Relaxed structures from a DFT study of As on Si's site at the Si core of the basal 30° Shockley partial in SiC (P63mc)

They can include metastable forms and reference structures, such as a clean host or a free molecule. Learned potentials proposed many of the starting structures, and made any amorphous part.

The defect in the dipole's cell (AsC448Si447, net moment 1 μB), relaxed in r2SCAN:
896
Lattice="19.1785 -20.1684 -0.681 18.2296 20.1684 0.7312 0 0 12.3107" pbc="T T T"
Si 11.867 0.265 0.046
Si 20.812 -2.201 0.133
C 15.394 -0.33 0.087
C 17.271 -17.956 0.189
Si 20.836 -17.332 0.192
C 20.889 -15.441 0.248
C 20.896 -5.353 0.243
Si 19.103 -4.73 0.23
C 19.049 -2.834 0.159
C 24.432 -2.798 0.187
Si 15.489 -2.219 0.194
Si 26.207 -2.145 0.197
C 15.555 -15.433 0.287
Si 19.116 -14.81 0.26
C 19.144 -12.913 0.294
C 24.503 -12.926 0.316
Si 15.589 -12.289 0.329
Si 20.927 -12.291 0.294
C 15.593 -10.403 0.327
C 20.933 -10.397 0.304
Si 17.37 -9.773 0.304
Si 22.714 -9.764 0.324
C 17.362 -7.879 0.285
C 22.706 -7.86 0.318
Si 15.582 -7.261 0.3
Si 20.917 -7.246 0.284
C 15.562 -5.375 0.272
Si 13.781 -4.756 0.312
Si 24.472 -4.699 0.279
C 13.741 -2.863 0.276
Si 10.248 -2.317 0.336
C 13.808 -12.903 0.369
C 10.258 -10.39 0.429
C 26.288 -10.403 0.384
Si 12.038 -9.774 0.378
C 12.033 -7.892 0.357
Si 10.253 -7.285 0.418
Si 26.285 -7.215 0.392
C 10.249 -5.413 0.422
C 26.281 -5.298 0.359
Si 28.071 -9.77 0.45
C 28.067 -7.856 0.476
Si 8.478 -4.784 0.495
Si 29.898 -4.707 0.539
C 8.486 -2.906 0.534
C 31.674 -5.353 0.595
C 29.943 -2.805 0.598
Si 4.997 -2.22 0.648
Si 8.665 0.249 0.59
C 3.219 -2.845 0.663
Si 31.761 -2.197 0.685
C 5.073 -0.327 0.746
C 31.887 -0.301 0.832
Si 3.325 0.315 0.774
Si 35.425 0.325 0.834
Si 30.175 0.359 0.892
C 3.426 2.203 0.87
Si 7.049 2.787 0.935
C 8.847 2.115 0.987
C 30.206 2.247 1.025
Si 33.745 2.848 0.96
C 7.091 4.686 0.995
Si 5.303 5.337 0.964
Si 7.112 7.859 1.041
Si 28.503 3.001 1.125
Si 10.697 5.296 1.121
Si 32.024 5.375 1.071
C 10.69 7.212 1.124
C 28.491 4.838 1.163
Si 26.709 5.426 1.242
C 26.709 7.299 1.235
Si 12.472 7.852 1.206
Si 28.491 7.907 1.175
C 12.465 9.753 1.215
Si 24.926 10.4 1.229
C 24.928 12.28 1.224
Si 12.474 12.92 1.246
C 24.991 2.252 1.319
C 12.497 4.684 1.258
C 23.18 4.754 1.325
Si 16.075 5.35 1.328
Si 21.4 5.374 1.344
C 16.052 7.246 1.284
C 21.384 7.265 1.311
Si 17.827 7.876 1.305
Si 23.153 7.898 1.286
C 17.818 9.765 1.292
C 23.15 9.776 1.267
Si 14.249 10.388 1.261
Si 19.596 10.4 1.292
C 14.254 12.29 1.281
C 19.603 12.292 1.299
Si 17.828 12.915 1.307
Si 23.158 12.91 1.27
C 17.853 14.804 1.338
C 23.173 14.791 1.3
Si 16.082 15.438 1.336
Si 21.41 15.432 1.335
Si 25.029 0.357 1.421
C 14.34 2.189 1.422
C 19.704 2.216 1.429
Si 12.522 2.786 1.353
Si 17.914 2.838 1.427
Si 23.211 2.869 1.374
C 17.864 4.726 1.359
C 16.132 17.333 1.397
Si 17.924 17.965 1.414
C 23.323 -0.302 1.524
Si 19.8 0.321 1.535
C 18.003 19.859 1.492
C 18.056 -0.322 1.575
Si 14.45 0.298 1.6
C 19.932 -17.958 1.717
Si 18.169 -17.327 1.737
C 16.392 -2.846 1.733
C 21.726 -2.824 1.696
Si 18.147 -2.211 1.687
Si 23.492 -2.188 1.689
C 12.662 -0.352 1.694
C 18.218 -15.438 1.793
Si 16.45 -14.806 1.826
Si 21.793 -14.816 1.797
C 21.821 -12.915 1.831
Si 18.255 -12.291 1.838
C 18.261 -10.401 1.841
Si 20.039 -9.769 1.84
C 14.695 -7.88 1.848
C 20.03 -7.871 1.825
Si 18.247 -7.254 1.817
C 18.225 -5.365 1.781
C 23.58 -5.334 1.819
Si 16.44 -4.74 1.793
Si 21.778 -4.721 1.776
C 27.208 -2.719 1.819
Si 12.827 -2.234 1.807
C 16.474 -12.912 1.859
Si 12.929 -12.274 1.918
Si 23.607 -12.295 1.852
C 12.928 -10.397 1.909
C 23.61 -10.395 1.869
Si 14.704 -9.771 1.869
Si 25.394 -9.762 1.914
C 25.387 -7.848 1.92
Si 12.913 -7.266 1.884
Si 23.596 -7.233 1.861
C 12.894 -5.38 1.868
Si 11.113 -4.758 1.944
Si 27.192 -4.663 1.903
Si 9.365 -9.773 1.977
C 9.362 -7.899 1.963
Si 7.589 -7.275 2.022
Si 28.966 -7.228 2.033
C 7.597 -5.401 2.045
C 28.977 -5.318 2.049
C 11.066 -2.832 1.95
Si 5.838 -4.749 2.104
Si 7.664 -2.258 2.116
Si 29.06 -2.189 2.139
Si 32.584 -4.725 2.158
C 5.875 -2.856 2.162
C 32.633 -2.827 2.225
Si 2.348 -2.207 2.213
C 7.826 -0.367 2.193
Si 34.435 -2.2 2.263
C 2.42 -0.313 2.29
Si 0.668 0.322 2.312
Si 6.024 0.289 2.274
As 27.625 0.545 2.315
C 34.522 -0.306 2.362
Si 32.77 0.334 2.402
C 6.126 2.175 2.442
Si 4.343 2.82 2.427
C 29.313 -0.303 2.451
C 32.847 2.219 2.495
C 4.396 4.714 2.486
Si 9.779 2.727 2.617
Si 31.103 2.866 2.568
C 9.792 4.646 2.624
C 31.127 4.752 2.617
Si 8 5.309 2.558
C 8.009 7.222 2.585
C 27.619 2.409 2.699
Si 29.377 5.423 2.698
C 29.379 7.297 2.707
Si 9.793 7.848 2.653
C 9.787 9.755 2.679
Si 11.57 10.39 2.745
Si 25.826 2.933 2.83
C 25.826 4.795 2.8
Si 13.394 5.329 2.799
Si 24.049 5.401 2.848
C 13.375 7.231 2.76
C 24.043 7.283 2.823
Si 15.154 7.865 2.811
Si 20.493 7.885 2.847
Si 25.818 7.906 2.78
C 15.144 9.758 2.806
C 20.486 9.77 2.83
C 25.815 9.778 2.76
Si 16.926 10.394 2.829
Si 22.262 10.403 2.81
C 11.57 12.299 2.771
C 16.932 12.29 2.841
C 22.267 12.29 2.811
Si 15.153 12.914 2.829
Si 20.495 12.916 2.839
C 11.607 2.136 2.894
C 22.353 2.23 2.933
Si 15.237 2.824 2.95
C 15.191 4.713 2.867
C 20.525 4.736 2.895
Si 18.743 5.361 2.891
C 18.721 7.255 2.851
C 15.179 14.806 2.86
C 20.516 14.801 2.869
Si 18.749 15.436 2.886
C 18.795 17.329 2.943
C 26 -0.269 2.985
Si 22.434 0.337 3.049
C 17.037 2.206 2.976
Si 20.571 2.849 2.954
C 15.402 -0.334 3.132
C 20.694 -0.312 3.094
Si 17.146 0.311 3.089
C 19.048 -2.834 3.24
Si 20.81 -2.201 3.215
C 17.271 -17.956 3.266
Si 20.837 -17.332 3.268
C 20.89 -15.441 3.326
Si 19.116 -14.81 3.338
C 15.563 -5.376 3.347
C 20.895 -5.354 3.322
Si 19.102 -4.73 3.309
C 13.742 -2.867 3.333
C 24.443 -2.789 3.263
Si 15.49 -2.223 3.259
Si 26.231 -2.148 3.289
Si 11.79 0.255 3.294
C 15.555 -15.433 3.364
C 13.809 -12.903 3.446
C 19.144 -12.913 3.372
C 24.501 -12.923 3.393
Si 15.589 -12.289 3.405
Si 20.927 -12.291 3.371
C 15.594 -10.403 3.402
C 20.933 -10.398 3.381
Si 17.37 -9.773 3.381
Si 22.714 -9.765 3.402
C 12.033 -7.893 3.435
C 17.362 -7.879 3.362
C 22.705 -7.862 3.396
Si 15.583 -7.262 3.377
Si 20.917 -7.246 3.363
C 26.282 -5.299 3.434
Si 13.782 -4.758 3.385
Si 24.476 -4.696 3.356
C 10.257 -10.389 3.507
C 26.288 -10.403 3.462
Si 12.038 -9.774 3.454
Si 28.071 -9.77 3.528
Si 10.253 -7.286 3.486
Si 26.285 -7.215 3.468
C 10.247 -5.416 3.492
C 28.067 -7.856 3.553
Si 8.475 -4.79 3.584
Si 29.897 -4.706 3.626
C 8.473 -2.917 3.645
Si 10.228 -2.316 3.597
C 31.673 -5.352 3.673
C 3.22 -2.844 3.735
C 29.938 -2.806 3.692
Si 4.999 -2.22 3.717
Si 31.755 -2.191 3.773
C 5.082 -0.326 3.789
Si 3.328 0.314 3.831
Si 8.592 0.263 3.839
C 31.863 -0.297 3.931
Si 35.426 0.325 3.913
C 3.428 2.203 3.945
Si 30.123 0.359 4.026
Si 7.035 2.803 4.02
Si 33.745 2.848 4.038
Si 5.3 5.342 4.042
C 8.812 2.139 4.083
C 30.205 2.241 4.109
C 7.083 4.696 4.074
Si 7.111 7.859 4.119
C 10.218 -0.506 4.157
Si 28.487 2.937 4.249
C 28.484 4.803 4.244
Si 10.699 5.296 4.196
Si 32.024 5.376 4.15
C 10.691 7.212 4.2
C 12.503 4.688 4.329
Si 26.712 5.418 4.324
C 26.71 7.295 4.312
Si 12.473 7.851 4.283
Si 28.489 7.908 4.254
C 12.465 9.753 4.293
C 23.15 9.777 4.344
Si 14.249 10.389 4.339
Si 24.927 10.401 4.306
C 24.929 12.282 4.3
Si 12.473 12.92 4.325
Si 23.158 12.91 4.345
C 24.996 2.263 4.395
Si 12.536 2.796 4.424
C 17.863 4.725 4.437
C 23.18 4.754 4.402
Si 16.074 5.348 4.406
Si 21.401 5.375 4.422
C 16.052 7.245 4.362
C 21.384 7.265 4.388
Si 17.827 7.876 4.383
Si 23.153 7.899 4.364
C 17.818 9.765 4.37
Si 19.596 10.399 4.37
C 14.253 12.29 4.358
C 19.603 12.292 4.377
Si 17.828 12.915 4.385
C 17.853 14.804 4.416
C 23.174 14.792 4.373
Si 16.083 15.438 4.415
Si 21.41 15.432 4.411
Si 25.095 0.377 4.521
C 14.357 2.191 4.494
C 19.702 2.215 4.509
Si 17.912 2.836 4.506
Si 23.217 2.869 4.451
C 16.133 17.332 4.475
Si 17.924 17.965 4.492
C 23.357 -0.29 4.588
Si 19.792 0.32 4.616
C 18.003 19.859 4.571
C 18.039 -0.32 4.656
Si 14.535 0.297 4.662
C 19.935 -17.96 4.794
Si 18.17 -17.329 4.814
C 16.382 -2.843 4.812
C 21.732 -2.82 4.771
Si 18.14 -2.21 4.765
Si 23.5 -2.177 4.766
C 12.847 -0.367 4.75
C 18.218 -15.439 4.871
Si 16.45 -14.806 4.904
Si 21.79 -14.812 4.875
C 16.473 -12.912 4.937
C 21.82 -12.913 4.909
Si 18.255 -12.291 4.916
Si 23.607 -12.295 4.931
C 18.26 -10.401 4.919
C 23.611 -10.395 4.948
Si 14.709 -9.777 4.947
Si 20.039 -9.769 4.917
C 14.705 -7.894 4.925
C 20.029 -7.871 4.903
Si 18.245 -7.254 4.895
Si 23.597 -7.233 4.938
C 12.927 -5.419 4.945
C 18.221 -5.364 4.859
C 23.582 -5.335 4.895
Si 16.435 -4.738 4.872
Si 21.781 -4.718 4.853
C 27.196 -2.733 4.899
Si 12.872 -2.261 4.881
Si 12.928 -12.274 4.995
C 12.929 -10.397 4.986
Si 25.394 -9.762 4.992
C 9.365 -7.891 5.041
C 25.388 -7.847 4.997
Si 12.93 -7.286 4.962
Si 11.153 -4.838 5.018
Si 27.189 -4.664 4.984
C 11.167 -3.008 5.02
Si 9.366 -9.77 5.055
Si 7.588 -7.277 5.102
Si 28.966 -7.229 5.111
C 7.589 -5.405 5.125
C 28.973 -5.323 5.129
Si 5.828 -4.755 5.183
Si 32.585 -4.726 5.236
C 5.843 -2.87 5.241
Si 7.601 -2.25 5.198
Si 29.024 -2.15 5.223
C 32.637 -2.83 5.302
Si 2.355 -2.207 5.291
Si 34.437 -2.2 5.34
C 7.614 -0.357 5.293
C 2.438 -0.313 5.366
C 34.528 -0.307 5.437
Si 0.675 0.32 5.39
Si 5.928 0.305 5.365
C 29.159 -0.263 5.514
Si 32.78 0.333 5.472
C 6.102 2.189 5.522
Si 4.333 2.832 5.506
C 32.849 2.22 5.571
Si 31.103 2.867 5.645
C 4.39 4.722 5.564
Si 8.002 5.309 5.635
Si 9.798 2.74 5.685
C 9.797 4.653 5.701
C 31.128 4.752 5.693
C 8.009 7.222 5.663
Si 9.793 7.847 5.731
C 27.589 2.371 5.781
Si 29.376 5.421 5.767
C 13.374 7.228 5.839
C 29.379 7.296 5.781
C 9.788 9.755 5.757
C 25.816 9.779 5.837
Si 11.57 10.39 5.822
C 11.569 12.299 5.849
C 10.243 -0.515 5.899
Si 25.837 2.934 5.907
C 15.189 4.713 5.948
C 25.82 4.799 5.881
Si 13.392 5.325 5.88
Si 24.049 5.403 5.926
C 18.721 7.255 5.928
C 24.042 7.285 5.901
Si 15.153 7.864 5.889
Si 20.493 7.885 5.925
Si 25.818 7.906 5.857
C 15.144 9.758 5.884
C 20.486 9.77 5.908
Si 16.925 10.394 5.906
Si 22.262 10.404 5.888
C 16.932 12.29 5.919
C 22.268 12.292 5.889
Si 15.154 12.914 5.907
Si 20.496 12.916 5.916
C 15.179 14.805 5.938
C 20.518 14.802 5.946
C 25.947 -0.285 6.049
C 11.637 2.154 5.954
C 22.358 2.23 6.01
Si 15.233 2.823 6.03
Si 20.575 2.848 6.032
C 20.527 4.736 5.972
Si 18.744 5.361 5.968
Si 18.751 15.437 5.964
C 18.798 17.331 6.021
Si 22.451 0.337 6.119
Si 27.59 0.554 6.147
C 17.034 2.206 6.058
C 15.394 -0.33 6.243
C 20.705 -0.312 6.167
Si 11.867 0.265 6.201
Si 17.142 0.312 6.187
C 17.271 -17.956 6.344
Si 20.836 -17.332 6.348
C 19.05 -2.834 6.315
C 24.43 -2.8 6.342
Si 15.489 -2.219 6.349
Si 20.814 -2.2 6.29
C 15.554 -15.434 6.442
C 20.889 -15.441 6.404
Si 19.116 -14.81 6.416
C 19.144 -12.913 6.45
Si 20.927 -12.291 6.449
C 17.362 -7.879 6.441
Si 20.918 -7.245 6.44
C 15.562 -5.376 6.428
C 20.896 -5.353 6.399
Si 19.103 -4.73 6.386
Si 24.472 -4.699 6.435
C 13.741 -2.863 6.431
Si 26.206 -2.14 6.355
C 13.808 -12.904 6.524
C 24.503 -12.926 6.471
Si 15.589 -12.289 6.484
C 15.593 -10.403 6.483
C 20.933 -10.397 6.459
C 26.288 -10.403 6.54
Si 12.038 -9.774 6.533
Si 17.37 -9.773 6.459
Si 22.714 -9.764 6.48
C 12.033 -7.893 6.513
C 22.706 -7.86 6.473
Si 15.582 -7.261 6.455
Si 26.285 -7.215 6.547
C 26.28 -5.3 6.514
Si 13.781 -4.756 6.468
Si 10.248 -2.317 6.492
C 10.258 -10.391 6.584
Si 28.071 -9.77 6.606
C 28.066 -7.856 6.631
Si 10.253 -7.285 6.574
C 10.249 -5.414 6.577
Si 8.478 -4.784 6.651
Si 29.897 -4.701 6.698
C 8.486 -2.906 6.69
Si 8.665 0.249 6.746
C 31.673 -5.352 6.751
C 3.219 -2.845 6.819
C 29.939 -2.802 6.757
Si 4.997 -2.22 6.804
Si 31.756 -2.192 6.843
C 5.073 -0.327 6.901
Si 3.325 0.315 6.929
C 31.879 -0.298 6.99
Si 35.423 0.324 6.99
C 3.426 2.203 7.025
Si 30.147 0.348 7.069
C 8.847 2.115 7.142
Si 7.049 2.787 7.09
Si 33.743 2.847 7.116
Si 5.303 5.337 7.119
C 30.202 2.242 7.182
C 7.091 4.686 7.15
Si 32.022 5.374 7.227
Si 7.112 7.859 7.197
Si 28.484 2.973 7.301
C 28.49 4.827 7.321
Si 10.697 5.296 7.277
C 10.69 7.212 7.279
Si 28.49 7.905 7.331
C 12.497 4.684 7.413
Si 26.711 5.422 7.4
C 16.052 7.246 7.439
C 26.709 7.297 7.39
Si 12.472 7.852 7.361
Si 23.153 7.898 7.442
C 12.465 9.753 7.371
C 17.818 9.765 7.448
C 23.15 9.776 7.422
Si 14.249 10.389 7.416
Si 19.596 10.399 7.448
Si 24.927 10.4 7.384
C 14.253 12.29 7.436
C 24.928 12.28 7.379
Si 12.473 12.921 7.402
Si 23.158 12.909 7.425
C 24.997 2.253 7.474
Si 12.522 2.786 7.508
Si 23.221 2.867 7.53
C 17.865 4.726 7.514
C 23.181 4.753 7.48
Si 16.076 5.349 7.483
Si 21.402 5.373 7.5
C 21.384 7.264 7.466
Si 17.827 7.876 7.46
C 19.603 12.292 7.454
Si 17.828 12.915 7.463
C 17.853 14.804 7.493
C 23.174 14.791 7.455
Si 16.082 15.438 7.492
Si 21.41 15.432 7.491
Si 25.071 0.355 7.596
C 14.34 2.189 7.577
C 19.705 2.216 7.585
Si 17.915 2.837 7.583
C 16.132 17.333 7.553
Si 17.923 17.965 7.57
C 18.003 19.859 7.647
C 18.058 -0.322 7.731
C 23.342 -0.297 7.684
Si 19.803 0.321 7.691
Si 18.148 -2.21 7.842
Si 23.498 -2.183 7.846
C 12.662 -0.352 7.849
Si 14.45 0.298 7.755
C 19.932 -17.958 7.872
Si 18.169 -17.327 7.892
C 18.218 -15.438 7.949
C 18.225 -5.365 7.937
Si 16.44 -4.74 7.949
Si 21.78 -4.719 7.932
C 16.393 -2.846 7.888
C 21.729 -2.822 7.851
Si 16.45 -14.806 7.98
Si 21.793 -14.816 7.952
C 16.474 -12.912 8.014
C 21.821 -12.915 7.986
Si 18.255 -12.291 7.993
Si 23.607 -12.295 8.007
C 18.261 -10.401 7.997
C 23.61 -10.395 8.025
Si 14.704 -9.772 8.024
Si 20.039 -9.769 7.995
C 14.694 -7.881 8.003
C 20.031 -7.871 7.981
Si 12.913 -7.266 8.04
Si 18.247 -7.254 7.973
Si 23.597 -7.232 8.017
C 12.894 -5.38 8.023
C 23.581 -5.334 7.975
C 27.205 -2.721 7.971
Si 12.827 -2.234 7.963
Si 12.928 -12.275 8.073
C 12.928 -10.398 8.064
Si 9.365 -9.774 8.132
Si 25.394 -9.762 8.069
C 9.362 -7.899 8.118
C 25.388 -7.848 8.075
Si 11.113 -4.758 8.099
Si 27.191 -4.657 8.059
C 11.066 -2.832 8.105
Si 7.589 -7.275 8.178
Si 28.966 -7.227 8.188
C 7.597 -5.401 8.2
C 28.975 -5.318 8.205
Si 5.838 -4.749 8.259
Si 32.583 -4.724 8.313
C 5.875 -2.856 8.317
Si 7.664 -2.258 8.271
Si 29.052 -2.16 8.297
C 7.826 -0.367 8.349
C 32.632 -2.826 8.38
Si 2.348 -2.207 8.368
Si 34.434 -2.2 8.419
C 2.42 -0.313 8.445
Si 6.024 0.289 8.43
C 34.521 -0.306 8.518
Si 0.668 0.322 8.468
Si 27.635 0.551 8.504
C 29.272 -0.293 8.612
Si 32.766 0.333 8.555
C 6.126 2.175 8.597
C 32.846 2.219 8.65
Si 4.343 2.82 8.582
C 4.396 4.714 8.642
Si 31.099 2.863 8.72
Si 8 5.309 8.714
C 8.009 7.222 8.741
Si 9.779 2.727 8.772
C 9.792 4.646 8.78
C 31.126 4.751 8.772
Si 9.792 7.848 8.808
C 9.787 9.755 8.834
C 27.618 2.369 8.865
Si 29.374 5.418 8.852
C 13.375 7.231 8.915
C 29.378 7.295 8.862
Si 25.818 7.904 8.935
C 25.816 9.777 8.916
Si 11.569 10.391 8.9
C 11.569 12.299 8.926
C 11.607 2.136 9.05
Si 25.851 2.922 8.983
C 15.191 4.713 9.023
C 25.826 4.792 8.956
Si 13.394 5.329 8.954
Si 18.743 5.361 9.046
Si 24.053 5.398 9.002
C 18.721 7.255 9.006
C 24.043 7.282 8.978
Si 15.154 7.865 8.966
Si 20.493 7.885 9.002
C 15.144 9.758 8.961
C 20.486 9.77 8.985
Si 16.925 10.394 8.984
Si 22.262 10.403 8.966
C 16.932 12.29 8.997
C 22.267 12.29 8.966
Si 15.153 12.914 8.984
Si 20.495 12.915 8.994
C 15.178 14.807 9.016
C 20.516 14.801 9.024
Si 18.749 15.436 9.041
C 17.036 2.206 9.131
C 22.355 2.23 9.088
Si 15.237 2.824 9.105
Si 20.573 2.849 9.109
C 20.526 4.736 9.051
C 18.795 17.329 9.098
C 20.698 -0.312 9.25
C 26.054 -0.247 9.152
Si 17.146 0.311 9.244
Si 22.442 0.336 9.202
C 15.402 -0.335 9.287
C 17.272 -17.956 9.421
Si 20.837 -17.332 9.423
C 19.049 -2.834 9.396
C 24.447 -2.787 9.418
Si 15.49 -2.223 9.414
Si 20.811 -2.2 9.369
Si 26.234 -2.12 9.435
Si 11.79 0.255 9.449
C 15.555 -15.433 9.519
C 20.89 -15.441 9.481
Si 19.116 -14.81 9.493
C 19.144 -12.913 9.527
C 24.501 -12.923 9.548
Si 20.927 -12.291 9.526
C 20.933 -10.397 9.537
Si 17.37 -9.773 9.536
C 17.362 -7.879 9.517
Si 15.583 -7.262 9.532
Si 20.917 -7.246 9.518
C 15.563 -5.376 9.502
C 20.895 -5.353 9.477
Si 13.782 -4.758 9.54
Si 19.103 -4.73 9.464
Si 24.478 -4.692 9.511
C 13.742 -2.867 9.488
C 13.81 -12.903 9.601
Si 15.59 -12.288 9.56
C 15.594 -10.403 9.557
C 26.288 -10.403 9.617
Si 12.038 -9.774 9.609
Si 22.714 -9.765 9.557
C 12.033 -7.892 9.59
C 22.705 -7.862 9.551
Si 10.253 -7.286 9.642
Si 26.285 -7.214 9.623
C 10.247 -5.416 9.647
C 26.282 -5.299 9.59
C 10.257 -10.389 9.662
Si 28.071 -9.77 9.683
C 28.067 -7.856 9.708
Si 8.475 -4.79 9.739
C 31.672 -5.352 9.828
Si 29.895 -4.704 9.778
C 8.473 -2.917 9.8
C 29.935 -2.805 9.846
Si 10.228 -2.316 9.752
C 3.22 -2.844 9.89
Si 4.999 -2.22 9.873
Si 31.751 -2.189 9.927
C 5.082 -0.326 9.944
Si 3.328 0.314 9.986
Si 8.592 0.263 9.994
C 31.86 -0.295 10.088
Si 35.426 0.325 10.067
C 3.428 2.203 10.1
Si 30.112 0.357 10.153
C 8.812 2.139 10.239
Si 7.035 2.803 10.176
Si 33.745 2.848 10.191
C 7.083 4.696 10.229
Si 5.3 5.342 10.197
C 10.218 -0.506 10.313
C 30.206 2.241 10.266
Si 32.024 5.376 10.303
Si 7.111 7.859 10.274
Si 28.483 2.933 10.381
C 28.485 4.802 10.404
Si 10.699 5.296 10.351
C 10.691 7.212 10.355
Si 12.473 7.851 10.438
Si 28.489 7.908 10.408
C 12.465 9.753 10.448
C 24.996 2.262 10.549
C 12.503 4.688 10.484
Si 26.713 5.416 10.476
C 16.052 7.245 10.517
C 21.384 7.265 10.544
C 26.71 7.294 10.468
Si 17.827 7.876 10.538
Si 23.153 7.898 10.518
C 17.818 9.765 10.525
C 23.15 9.776 10.499
Si 14.249 10.389 10.494
Si 19.596 10.399 10.526
Si 24.927 10.401 10.461
C 14.253 12.29 10.514
C 19.603 12.292 10.532
C 24.929 12.282 10.455
Si 12.473 12.921 10.479
Si 17.828 12.915 10.54
Si 23.158 12.91 10.5
C 23.174 14.792 10.528
Si 25.102 0.373 10.65
C 14.357 2.191 10.649
Si 12.535 2.796 10.579
Si 23.219 2.869 10.604
C 17.863 4.725 10.593
C 23.18 4.754 10.557
Si 16.074 5.348 10.561
Si 21.402 5.375 10.577
C 17.853 14.804 10.571
Si 16.083 15.438 10.569
Si 21.41 15.432 10.566
C 16.133 17.332 10.629
Si 17.924 17.965 10.647
C 23.36 -0.29 10.746
C 19.701 2.215 10.663
Si 17.912 2.836 10.661
C 18.004 19.859 10.726
C 18.038 -0.321 10.811
Si 14.535 0.297 10.817
Si 19.791 0.32 10.769
C 19.935 -17.96 10.949
C 21.733 -2.82 10.927
Si 18.14 -2.21 10.92
Si 23.502 -2.177 10.917
C 12.846 -0.367 10.905
Si 18.17 -17.329 10.969
C 18.218 -15.439 11.026
Si 21.79 -14.812 11.031
C 18.221 -5.364 11.014
C 23.582 -5.334 11.05
Si 16.435 -4.738 11.027
Si 21.782 -4.718 11.008
C 16.382 -2.843 10.967
Si 12.872 -2.261 11.036
Si 16.45 -14.806 11.059
C 16.474 -12.911 11.092
C 21.819 -12.913 11.064
Si 12.929 -12.273 11.15
Si 18.255 -12.291 11.071
Si 23.607 -12.295 11.086
C 12.93 -10.396 11.142
C 18.26 -10.401 11.074
C 23.611 -10.395 11.103
Si 14.709 -9.777 11.102
Si 20.039 -9.769 11.073
Si 25.394 -9.761 11.147
C 14.706 -7.893 11.081
C 20.029 -7.871 11.058
Si 12.93 -7.286 11.117
Si 18.245 -7.254 11.05
Si 23.597 -7.232 11.093
C 12.927 -5.419 11.1
Si 27.188 -4.663 11.136
C 27.197 -2.731 11.053
Si 9.366 -9.77 11.21
C 9.365 -7.891 11.197
C 25.388 -7.846 11.153
Si 11.153 -4.838 11.173
C 11.167 -3.008 11.175
Si 7.588 -7.277 11.257
Si 28.965 -7.229 11.265
C 7.589 -5.405 11.28
C 28.973 -5.323 11.283
Si 5.828 -4.755 11.338
Si 32.585 -4.727 11.389
C 5.843 -2.87 11.396
Si 2.355 -2.207 11.446
Si 7.601 -2.25 11.353
Si 29.023 -2.159 11.373
C 7.614 -0.358 11.449
C 32.638 -2.83 11.455
Si 34.438 -2.201 11.495
C 2.438 -0.313 11.522
Si 0.676 0.32 11.545
Si 5.928 0.305 11.521
C 34.53 -0.307 11.592
Si 32.784 0.335 11.619
C 29.156 -0.264 11.675
C 6.101 2.189 11.677
C 32.851 2.221 11.726
Si 4.333 2.832 11.662
C 4.39 4.721 11.72
Si 9.798 2.74 11.84
Si 31.107 2.871 11.792
C 31.129 4.755 11.848
Si 8.002 5.309 11.79
C 8.009 7.222 11.819
C 27.59 2.366 11.944
C 9.797 4.653 11.856
Si 29.38 5.427 11.916
C 29.38 7.299 11.936
Si 9.793 7.847 11.886
C 9.788 9.755 11.912
C 25.821 4.797 12.037
Si 13.392 5.325 12.035
C 13.374 7.228 11.994
Si 15.153 7.864 12.044
Si 25.818 7.906 12.011
C 15.144 9.758 12.039
C 25.816 9.779 11.993
Si 11.57 10.39 11.978
Si 22.262 10.404 12.043
C 11.569 12.299 12.004
C 22.269 12.292 12.044
C 10.243 -0.515 12.055
C 11.637 2.154 12.109
Si 25.83 2.933 12.058
C 15.189 4.713 12.103
C 20.526 4.736 12.127
Si 18.743 5.361 12.123
Si 24.049 5.402 12.08
C 18.721 7.255 12.083
C 24.043 7.284 12.056
Si 20.493 7.885 12.08
C 20.486 9.77 12.063
Si 16.925 10.394 12.062
C 16.932 12.29 12.074
Si 15.154 12.914 12.062
Si 20.496 12.916 12.071
C 15.18 14.805 12.093
C 20.518 14.802 12.102
Si 18.751 15.437 12.119
C 25.952 -0.279 12.211
Si 27.585 0.553 12.212
C 17.034 2.206 12.213
C 22.356 2.23 12.164
Si 15.233 2.823 12.186
Si 20.573 2.849 12.186
C 18.798 17.331 12.176
C 20.7 -0.312 12.32
Si 17.142 0.311 12.342
Si 22.442 0.337 12.265
